Relaxed structures from a DFT study of an adatom of Pt on free-standing monolayer InSe

They can include metastable forms and reference structures, such as a clean host or a free molecule. Learned potentials proposed many of the starting structures, and made any amorphous part.

A slab (In72PtSe72, charge +2), relaxed in rev-vdW-DF2:
145
Lattice="24.2958 0 0 -12.1479 21.0408 0 0 0 21" pbc="T T F"
Se 12.169 16.378 7.434
Se -0.001 2.382 7.526
Se -6.035 12.831 7.53
Se 14.201 12.838 7.532
Se -8.03 16.329 7.467
Se -4.008 16.351 7.542
Se 8.057 16.352 7.504
Se -10.115 19.851 7.454
Se 10.1 19.892 7.506
Se 8.096 2.343 7.598
Se 12.135 2.343 7.59
Se 16.177 2.349 7.571
Se 20.232 2.346 7.585
Se 4.045 2.369 7.585
Se -2.023 5.845 7.572
Se 6.073 5.848 7.593
Se 10.113 5.847 7.589
Se 14.161 5.848 7.58
Se 18.213 5.848 7.576
Se 2.027 5.854 7.585
Se -4.035 9.337 7.559
Se 0.008 9.348 7.568
Se 4.05 9.349 7.575
Se 8.092 9.347 7.581
Se 12.143 9.347 7.573
Se 16.2 9.345 7.557
Se -2.004 12.847 7.558
Se 10.093 12.847 7.555
Se 2.027 12.854 7.566
Se 6.061 12.853 7.568
Se 0.013 16.364 7.568
Se 4.041 16.366 7.566
Se -6.045 19.864 7.562
Se -2.024 19.876 7.579
Se 2.01 19.879 7.583
Se 6.056 19.885 7.581
In 0.014 0.018 8.686
In 12.157 14.04 8.694
In -10.06 17.493 8.694
In 10.113 17.516 8.671
In -8.106 21.03 8.732
In 20.229 0.009 8.831
In -6.059 10.501 8.843
In 14.18 10.498 8.846
In -8.047 14.004 8.798
In -4.024 14.012 8.842
In 8.07 14.029 8.838
In -6.03 17.501 8.815
In 6.053 17.535 8.842
In 8.12 0.007 8.877
In 12.138 0.01 8.882
In 16.165 0.023 8.867
In -2.034 3.522 8.856
In 2.012 3.533 8.869
In 6.089 3.523 8.886
In 10.124 3.517 8.889
In 14.155 3.516 8.877
In 18.188 3.52 8.866
In -0.004 7.025 8.869
In 4.051 7.025 8.88
In 8.099 7.015 8.886
In 12.141 7.008 8.875
In 16.186 7.015 8.866
In 20.243 7.013 8.862
In -2.018 10.515 8.857
In 2.025 10.521 8.866
In 6.066 10.516 8.868
In 10.118 10.501 8.858
In 0.007 14.025 8.86
In 4.035 14.027 8.859
In -2.004 17.532 8.86
In 2.02 17.539 8.868
In 0.138 0.108 11.496
In 12.147 13.954 11.512
In -9.897 17.407 11.485
In 10.097 17.362 11.48
In 4.102 0.046 11.55
In 20.175 0.032 11.641
In -8.032 13.977 11.604
In -6.005 17.503 11.621
In 6.057 17.545 11.648
In 8.1 0.008 11.689
In 12.122 0.012 11.693
In 16.138 0.032 11.675
In 2.011 3.532 11.682
In 6.083 3.518 11.697
In 10.117 3.517 11.699
In 14.145 3.522 11.687
In 18.168 3.533 11.674
In 22.261 3.508 11.663
In -0.005 7.02 11.677
In 4.05 7.024 11.688
In 8.098 7.017 11.697
In 12.137 7.013 11.685
In 16.178 7.025 11.677
In 20.246 7.003 11.671
In -6.054 10.492 11.65
In -2.018 10.514 11.665
In 2.025 10.522 11.674
In 6.069 10.521 11.676
In 10.122 10.51 11.67
In 14.172 10.509 11.658
In -4.025 14.013 11.652
In 0.008 14.026 11.669
In 4.04 14.03 11.668
In 8.073 14.032 11.65
In -1.997 17.532 11.668
In 2.026 17.541 11.676
Se 4.013 2.288 12.946
Se 20.222 2.354 12.948
Se -6.052 12.829 12.94
Se 10.156 12.924 12.91
Se 14.157 12.924 12.888
Se -7.999 16.298 12.925
Se 8.132 16.402 12.939
Se -6.148 19.85 12.916
Se 6.034 19.879 12.946
Se -0.01 2.286 12.962
Se 8.083 2.332 12.989
Se 12.132 2.344 12.989
Se 16.171 2.353 12.984
Se -2.022 5.823 12.964
Se 2.02 5.843 12.977
Se 6.063 5.844 12.99
Se 10.116 5.854 12.992
Se 14.162 5.859 12.979
Se 18.21 5.858 12.968
Se -4.04 9.336 12.958
Se 0.003 9.349 12.968
Se 4.051 9.358 12.977
Se 8.101 9.373 12.976
Se 12.149 9.372 12.964
Se 16.195 9.375 12.961
Se -2.016 12.852 12.957
Se 2.031 12.86 12.966
Se 6.082 12.873 12.959
Se -4.021 16.355 12.951
Se 0.015 16.362 12.968
Se 4.067 16.372 12.959
Se 12.315 16.523 12.963
Pt 11.631 18.996 13.016
Se -10.181 19.641 12.981
Se -2.05 19.862 12.982
Se 2.002 19.874 12.977
Se 9.695 20.1 13.566

A slab (In72PtSe72, charge +1, net moment 1 μB), relaxed in rev-vdW-DF2:
145
Lattice="24.2958 0 0 -12.1479 21.0408 0 0 0 21" pbc="T T F"
Se 8.108 2.344 7.547
Se 16.199 2.342 7.549
Se 0.002 2.382 7.505
Se 20.25 2.359 7.542
Se 8.096 9.348 7.546
Se 12.152 9.351 7.549
Se 6.054 12.844 7.534
Se 10.105 12.843 7.527
Se 2.013 12.852 7.549
Se 14.191 12.852 7.543
Se -8.062 16.347 7.507
Se 8.066 16.345 7.509
Se -0.011 16.363 7.55
Se 4.028 16.355 7.534
Se 12.127 16.365 7.484
Se 2.021 19.872 7.546
Se 6.052 19.863 7.527
Se 10.113 19.853 7.48
Se 4.053 2.33 7.587
Se 12.153 2.341 7.553
Se 2.025 5.846 7.558
Se 6.075 5.846 7.552
Se 10.128 5.848 7.553
Se 14.177 5.847 7.556
Se 18.222 5.848 7.558
Se -2.026 5.854 7.556
Se 4.041 9.343 7.55
Se -4.05 9.352 7.557
Se -0.005 9.35 7.555
Se 16.2 9.351 7.558
Se -6.068 12.854 7.556
Se -2.028 12.856 7.555
Se -4.048 16.366 7.558
Se -10.12 19.874 7.552
Se -6.079 19.88 7.587
Se -2.022 19.873 7.551
In 24.265 0.035 8.725
In 14.187 17.493 8.728
In 8.091 21.037 8.75
In 8.121 0.016 8.847
In 12.15 0.004 8.842
In 16.184 0.006 8.835
In -2.02 3.524 8.837
In 2.023 3.518 8.846
In 6.098 3.517 8.848
In 10.132 3.512 8.844
In 14.174 3.511 8.845
In 18.213 3.514 8.843
In -4.053 7.02 8.849
In 0.001 7.02 8.848
In 4.054 7.013 8.848
In 8.103 7.013 8.843
In 12.152 7.013 8.845
In -6.071 10.516 8.849
In -2.026 10.52 8.849
In 2.021 10.517 8.844
In 6.066 10.51 8.835
In 10.121 10.505 8.835
In 14.173 10.51 8.844
In -8.083 14.024 8.838
In -4.044 14.025 8.848
In -0.005 14.026 8.844
In 4.036 14.02 8.833
In 8.074 14.009 8.816
In 12.14 14.022 8.754
In -6.065 17.528 8.846
In -2.023 17.539 8.848
In 2.012 17.533 8.835
In 6.047 17.521 8.816
In 10.09 17.515 8.764
In 4.047 -0.001 8.865
In 16.197 7.014 8.851
In 24.151 0.129 11.53
In 14.207 17.35 11.532
In 16.197 0.005 11.644
In 20.216 0.019 11.559
In -2.021 3.53 11.65
In 6.063 10.505 11.642
In 10.126 10.516 11.644
In 4.036 14.02 11.642
In 8.064 13.995 11.622
In 12.145 13.989 11.563
In 2.007 17.533 11.641
In 6.031 17.519 11.622
In 9.997 17.46 11.562
In 4.079 0.015 11.674
In 8.145 0.023 11.652
In 12.165 0.005 11.651
In 2.034 3.513 11.654
In 6.115 3.533 11.653
In 10.141 3.517 11.653
In 14.18 3.512 11.653
In 18.219 3.508 11.652
In -4.053 7.019 11.656
In 0.002 7.019 11.655
In 4.054 7.01 11.655
In 8.111 7.023 11.651
In 12.156 7.017 11.653
In 16.198 7.014 11.66
In -6.072 10.517 11.656
In -2.026 10.52 11.656
In 2.021 10.517 11.652
In 14.172 10.518 11.652
In -8.079 14.021 11.65
In -4.044 14.027 11.655
In -0.005 14.026 11.651
In -6.063 17.54 11.654
In -2.025 17.54 11.655
Se 12.161 2.341 12.944
Se 16.206 2.334 12.943
Se 20.266 2.306 12.918
Se 4.078 2.37 12.935
Se -2.025 5.847 12.948
Se 2.023 5.839 12.946
Se 14.177 5.847 12.948
Se 18.227 5.839 12.948
Se 6.087 5.861 12.949
Se 10.132 5.854 12.944
Se 4.044 9.345 12.943
Se -0.002 9.351 12.948
Se 8.102 9.365 12.939
Se 12.148 9.361 12.943
Se 16.194 9.359 12.948
Se 6.059 12.841 12.932
Se -6.073 12.859 12.948
Se -2.027 12.858 12.948
Se 2.019 12.855 12.94
Se 10.132 12.886 12.907
Se 14.154 12.891 12.919
Se 8.03 16.324 12.923
Se -4.055 16.367 12.946
Se -0.007 16.364 12.943
Se 4.028 16.361 12.932
Pt 12.585 18.964 12.886
Se -6.028 19.881 12.934
Se -2.002 19.875 12.949
Se 2.041 19.868 12.939
Se 6.107 19.866 12.905
Se 0 2.331 12.96
Se 8.12 2.35 12.952
Se -4.051 9.352 12.951
Se -8.106 16.371 12.959
Se 12.016 16.377 12.996
Se 10.066 19.748 12.999
Se -9.758 20.066 13.52

A slab (In72PtSe72), relaxed in rev-vdW-DF2:
145
Lattice="24.2958 0 0 -12.1479 21.0408 0 0 0 21" pbc="T T F"
Se 0 2.449 7.539
Se 8.092 2.332 7.647
Se 12.147 2.329 7.649
Se 16.202 2.332 7.645
Se 6.071 5.84 7.642
Se 10.121 5.836 7.641
Se 14.173 5.837 7.64
Se 18.224 5.842 7.641
Se -2.031 5.882 7.638
Se 2.031 5.88 7.639
Se 8.097 9.349 7.65
Se 12.147 9.343 7.649
Se 16.198 9.35 7.649
Se -4.054 9.373 7.645
Se 0 9.382 7.646
Se 4.054 9.372 7.646
Se 4.039 2.327 7.676
Se 20.255 2.331 7.671
Se -6.084 12.874 7.668
Se -2.032 12.88 7.664
Se 2.032 12.88 7.664
Se 6.085 12.874 7.669
Se 10.128 12.854 7.682
Se 14.168 12.854 7.682
Se -4.071 16.378 7.686
Se 0 16.376 7.672
Se 4.071 16.377 7.685
Se -10.123 19.824 7.698
Se 10.12 19.822 7.688
Se -6.097 19.867 7.715
Se -2.031 19.867 7.659
Se 2.029 19.867 7.658
Se 6.092 19.866 7.709
Se -8.139 16.382 7.754
Se 8.14 16.382 7.752
Se 12.149 16.369 7.77
In -0.005 0.098 8.757
In -2.02 3.545 8.917
In 2.019 3.543 8.919
In 6.079 3.509 8.944
In 10.12 3.5 8.934
In 14.174 3.501 8.933
In 18.215 3.51 8.942
In -4.063 7.036 8.93
In 0 7.044 8.927
In 4.063 7.036 8.932
In 8.099 7.008 8.932
In 12.147 7.002 8.931
In 16.195 7.008 8.931
In -6.082 10.53 8.943
In -2.03 10.538 8.941
In 2.031 10.538 8.942
In 6.082 10.53 8.944
In 10.125 10.505 8.948
In 14.171 10.505 8.948
In -0.001 21.033 8.944
In 4.021 -0.001 8.983
In 8.103 0.004 8.956
In 16.191 0.004 8.954
In 20.272 -0.001 8.97
In -4.059 14.036 8.965
In 0 14.037 8.955
In 4.06 14.036 8.965
In 8.109 14.015 8.99
In 12.148 14.001 8.996
In 16.188 14.014 8.989
In -6.085 17.528 9.015
In -2.032 17.536 8.963
In 2.032 17.537 8.962
In 6.085 17.528 9.012
In 10.145 17.526 9.105
In 14.151 17.523 9.108
In -0.016 0.375 11.552
In 6.074 3.505 11.75
In 10.12 3.499 11.741
In 14.174 3.499 11.74
In 18.22 3.506 11.747
In -2.041 3.581 11.73
In 2.038 3.577 11.732
In 0 7.05 11.733
In 4.066 7.039 11.736
In 8.097 6.998 11.738
In 12.147 6.992 11.737
In 16.198 6.998 11.737
In 20.229 7.04 11.734
In -2.029 10.536 11.748
In 2.029 10.537 11.749
In 18.221 10.516 11.749
In 8.109 0.003 11.758
In 16.187 0.004 11.756
In 6.076 10.518 11.751
In 10.118 10.477 11.754
In 14.178 10.477 11.754
In 12.149 13.927 11.801
In -4.056 14.031 11.773
In 0.001 14.035 11.761
In 4.057 14.032 11.773
In 8.1 13.994 11.793
In 16.199 13.991 11.792
In -6.102 17.524 11.819
In -2.032 17.534 11.77
In 2.034 17.534 11.769
In 6.104 17.526 11.816
In -8.15 21.022 11.792
In 0 21.032 11.751
In 8.147 21.026 11.778
In 10.205 17.528 11.921
In 14.099 17.522 11.923
Se 8.097 2.343 13.043
Se 12.148 2.335 13.03
Se 16.198 2.344 13.041
Se 4.029 2.363 13.027
Se 20.265 2.362 13.022
Se 6.069 5.844 13.033
Se 10.121 5.833 13.03
Se 14.174 5.833 13.029
Se 18.227 5.844 13.031
Se -2.033 5.896 13.027
Se 2.031 5.895 13.027
Se 8.086 9.322 13.04
Se 12.148 9.315 13.04
Se 16.21 9.322 13.039
Se -4.048 9.359 13.04
Se 0 9.373 13.035
Se 4.048 9.36 13.04
Se -2.022 12.863 13.049
Se 2.024 12.864 13.05
Pt 12.155 19.338 13.004
Se -6.064 19.898 13.046
Se 6.068 19.901 13.042
Se -0.003 2.492 13.089
Se -6.059 12.831 13.065
Se 6.061 12.834 13.065
Se 10.105 12.784 13.078
Se 14.192 12.784 13.077
Se -8.098 16.301 13.093
Se 8.103 16.308 13.09
Se -4.046 16.363 13.073
Se 0.001 16.369 13.052
Se 4.05 16.365 13.071
Se -2.019 19.875 13.053
Se 2.022 19.875 13.052
Se 12.148 16.173 13.226
Se 9.79 19.748 13.446
Se -9.778 19.73 13.461

A slab (In72PtSe72, charge -1, net moment 1 μB), relaxed in rev-vdW-DF2:
145
Lattice="24.2958 0 0 -12.1479 21.0408 0 0 0 21" pbc="T T F"
Se 0.002 2.443 7.544
Se 8.097 2.334 7.644
Se 16.207 2.335 7.649
Se 6.075 5.844 7.639
Se 10.126 5.84 7.64
Se 14.178 5.84 7.643
Se 18.228 5.844 7.645
Se -2.028 5.882 7.64
Se 2.034 5.881 7.638
Se -4.05 9.375 7.647
Se 0.004 9.384 7.647
Se 4.058 9.376 7.645
Se 8.101 9.353 7.649
Se 4.042 2.33 7.673
Se 12.152 2.331 7.65
Se 20.26 2.335 7.675
Se 12.152 9.346 7.651
Se 16.202 9.352 7.652
Se -6.08 12.876 7.671
Se -2.027 12.883 7.666
Se 2.036 12.883 7.666
Se 6.089 12.878 7.671
Se 10.132 12.858 7.685
Se 14.172 12.857 7.684
Se -4.066 16.38 7.687
Se 0.005 16.379 7.674
Se 4.076 16.381 7.688
Se -10.121 19.823 7.705
Se 10.128 19.824 7.701
Se -6.09 19.867 7.712
Se -2.026 19.869 7.659
Se 2.034 19.87 7.659
Se 6.096 19.868 7.71
Se -8.135 16.384 7.754
Se 8.144 16.385 7.753
Se 12.153 16.371 7.771
In 0.003 0.098 8.775
In -2.014 3.545 8.921
In 2.021 3.544 8.918
In 6.082 3.511 8.94
In 10.125 3.503 8.932
In 14.178 3.503 8.935
In 18.22 3.512 8.947
In -4.058 7.038 8.932
In 0.004 7.046 8.927
In 4.066 7.038 8.928
In 8.103 7.011 8.929
In 12.151 7.005 8.932
In 16.2 7.011 8.934
In -6.077 10.532 8.945
In -2.026 10.541 8.943
In 2.034 10.541 8.942
In 6.085 10.532 8.943
In 10.128 10.507 8.949
In 0.004 21.036 8.945
In 4.029 0.001 8.978
In 8.108 0.007 8.955
In 16.196 0.006 8.956
In 20.274 0.003 8.973
In 14.175 10.507 8.95
In -4.054 14.038 8.967
In 0.005 14.04 8.957
In 4.064 14.039 8.967
In 8.112 14.019 8.991
In 12.153 14.004 8.996
In 16.193 14.017 8.99
In -6.08 17.53 9.015
In -2.027 17.539 8.964
In 2.036 17.54 8.964
In 6.091 17.532 9.015
In 10.149 17.524 9.109
In 14.157 17.523 9.111
In -0.002 0.361 11.576
In 6.078 3.509 11.748
In 10.125 3.502 11.742
In 14.178 3.502 11.745
In -2.037 3.577 11.738
In 2.043 3.577 11.734
In -4.063 7.041 11.739
In 4.07 7.041 11.735
In 8.101 7.001 11.739
In 12.151 6.995 11.741
In 16.202 7.002 11.743
In 0.004 7.052 11.736
In 8.113 0.006 11.759
In 16.19 0.007 11.761
In 18.224 3.511 11.755
In -6.072 10.519 11.754
In -2.024 10.539 11.752
In 2.033 10.539 11.752
In 6.079 10.52 11.752
In 10.121 10.48 11.757
In 14.182 10.48 11.758
In 12.152 13.93 11.803
In -4.052 14.034 11.777
In 0.005 14.038 11.765
In 4.061 14.035 11.777
In 8.103 13.997 11.796
In 16.201 13.995 11.795
In -6.097 17.529 11.822
In -2.028 17.537 11.774
In 2.037 17.538 11.773
In 6.109 17.531 11.822
In -8.147 21.029 11.788
In 0.004 21.036 11.754
In 8.15 21.035 11.783
In 10.207 17.518 11.925
In 14.102 17.517 11.927
Se 8.101 2.347 13.042
Se 12.15 2.339 13.033
Se 16.201 2.347 13.047
Se 4.036 2.366 13.028
Se 20.267 2.367 13.033
Se 6.073 5.848 13.032
Se 10.124 5.836 13.031
Se 14.177 5.836 13.034
Se 18.23 5.85 13.039
Se -2.028 5.896 13.03
Se 2.036 5.895 13.028
Se 8.09 9.326 13.042
Se 12.151 9.318 13.044
Se 16.213 9.327 13.044
Se -4.044 9.362 13.043
Se 0.005 9.376 13.039
Se 4.052 9.361 13.041
Pt 12.155 19.308 13.011
Se -6.062 19.904 13.046
Se 6.072 19.906 13.047
Se 0.004 2.49 13.096
Se -6.056 12.835 13.069
Se 6.065 12.835 13.068
Se 10.109 12.788 13.08
Se 14.195 12.787 13.081
Se -2.018 12.867 13.054
Se 2.028 12.867 13.053
Se -8.093 16.306 13.097
Se 8.106 16.308 13.098
Se -4.042 16.367 13.076
Se 0.005 16.373 13.056
Se 4.054 16.368 13.075
Se -2.017 19.878 13.056
Se 2.024 19.879 13.057
Se 12.154 16.168 13.241
Se 9.791 19.747 13.447
Se -9.781 19.741 13.456

A slab (In72PtSe72, charge -2), relaxed in rev-vdW-DF2:
145
Lattice="24.2958 0 0 -12.1479 21.0408 0 0 0 21" pbc="T T F"
Se -0.044 2.443 7.41
Se 10.112 5.848 7.446
Se 8.037 16.354 7.407
Se -10.062 19.8 7.404
Se 4.024 2.321 7.492
Se 8.086 2.331 7.451
Se 12.14 2.337 7.455
Se 16.2 2.349 7.481
Se 2.012 5.841 7.519
Se 6.061 5.841 7.457
Se 18.22 5.841 7.491
Se 14.163 5.852 7.456
Se -4.042 9.332 7.492
Se -0.004 9.327 7.501
Se 4.043 9.351 7.471
Se 8.091 9.36 7.459
Se 12.141 9.363 7.453
Se 16.199 9.356 7.467
Se -6.062 12.846 7.479
Se -2.015 12.84 7.489
Se 2.029 12.85 7.482
Se 6.07 12.859 7.464
Se 10.132 12.881 7.468
Se 14.171 12.872 7.481
Se -4.035 16.349 7.478
Se -8.096 16.353 7.498
Se 0.014 16.36 7.48
Se 4.056 16.381 7.485
Se 12.146 16.4 7.542
Se -6.057 19.853 7.474
Se -2.013 19.862 7.461
Se 2.04 19.872 7.47
Se 20.262 2.317 7.634
Se -2.037 5.793 7.595
Se 6.138 19.915 7.606
Se 10.111 19.885 7.555
In 0.085 0.065 8.715
In 6.057 3.498 8.749
In 10.108 3.506 8.733
In 14.166 3.51 8.747
In 8.085 7.017 8.739
In 12.135 7.024 8.735
In 10.117 10.545 8.743
In 8.093 14.07 8.742
In -4.043 21.033 8.75
In 0.011 21.037 8.748
In 16.2 0.015 8.793
In 1.974 3.475 8.775
In 18.209 3.512 8.814
In -0.009 7 8.833
In 4.046 7.015 8.767
In 16.19 7.016 8.754
In 20.23 7.003 8.815
In -6.067 10.51 8.765
In -2.023 10.503 8.786
In 2.022 10.511 8.774
In 6.066 10.533 8.753
In 14.167 10.532 8.75
In -8.089 14.024 8.771
In -4.041 14.015 8.772
In 0.009 14.022 8.77
In 4.058 14.039 8.762
In 12.147 14.062 8.782
In -10.127 17.548 8.831
In -6.072 17.515 8.768
In -2.014 17.528 8.759
In 2.04 17.54 8.772
In 6.102 17.525 8.801
In -8.12 20.997 8.754
In -1.99 3.458 8.937
In 10.04 17.521 8.876
In 8.183 21.024 8.977
In 12.134 20.194 11.381
In 10.095 3.509 11.539
In 8.079 7.018 11.545
In 12.122 7.029 11.541
In 10.112 10.542 11.549
In 16.16 0.011 11.591
In 1.945 3.417 11.589
In 6.05 3.496 11.554
In 14.128 3.52 11.552
In 18.127 3.564 11.614
In -0.023 6.969 11.637
In 4.048 7.014 11.568
In 16.166 7.039 11.559
In 20.229 7.001 11.616
In -6.063 10.502 11.572
In -2.015 10.5 11.595
In 2.026 10.51 11.582
In 6.075 10.545 11.559
In 14.167 10.528 11.556
In -8.07 13.987 11.576
In -4.028 14.011 11.58
In 0.02 14.022 11.576
In 4.072 14.047 11.57
In 12.158 14.036 11.589
In 8.128 14.106 11.553
In -6.036 17.512 11.576
In -1.996 17.528 11.566
In 2.057 17.543 11.579
In 6.154 17.568 11.612
In -8.1 20.993 11.563
In -4.04 21.03 11.555
In -0.008 21.035 11.555
In -10.055 17.479 11.655
In 10.36 17.825 11.716
In 20.356 0.081 11.807
In 22.293 3.314 11.763
Se 4.053 2.309 12.831
Se 8.089 2.335 12.836
Se 12.107 2.341 12.834
Se 2.057 5.822 12.844
Se 6.077 5.837 12.847
Se 10.105 5.848 12.829
Se 14.134 5.863 12.837
Se 8.095 9.352 12.837
Se 12.132 9.358 12.836
Se 6.103 12.88 12.838
Se 10.115 12.858 12.848
Se 8.201 16.407 12.84
Se -6.033 19.855 12.848
Se 16.105 2.359 12.881
Se -2.07 5.826 12.881
Se 18.153 5.906 12.898
Se 0.011 9.344 12.886
Se -4.05 9.358 12.886
Se 4.064 9.359 12.859
Se 16.184 9.366 12.855
Se -6.041 12.828 12.869
Se -2 12.848 12.867
Se 14.19 12.837 12.864
Se 2.047 12.857 12.857
Se -7.999 16.29 12.897
Se -4.001 16.347 12.864
Se 0.026 16.36 12.858
Se 4.08 16.376 12.861
Se -2.02 19.866 12.852
Se 1.982 19.874 12.875
Se 6.002 19.909 12.871
Pt 22.932 0.749 12.97
Se 20.057 2.467 13.018
Se 12.235 16.291 12.957
Se -9.979 19.794 12.959
Se 0.089 2.666 13.314
Se 9.619 19.735 13.596
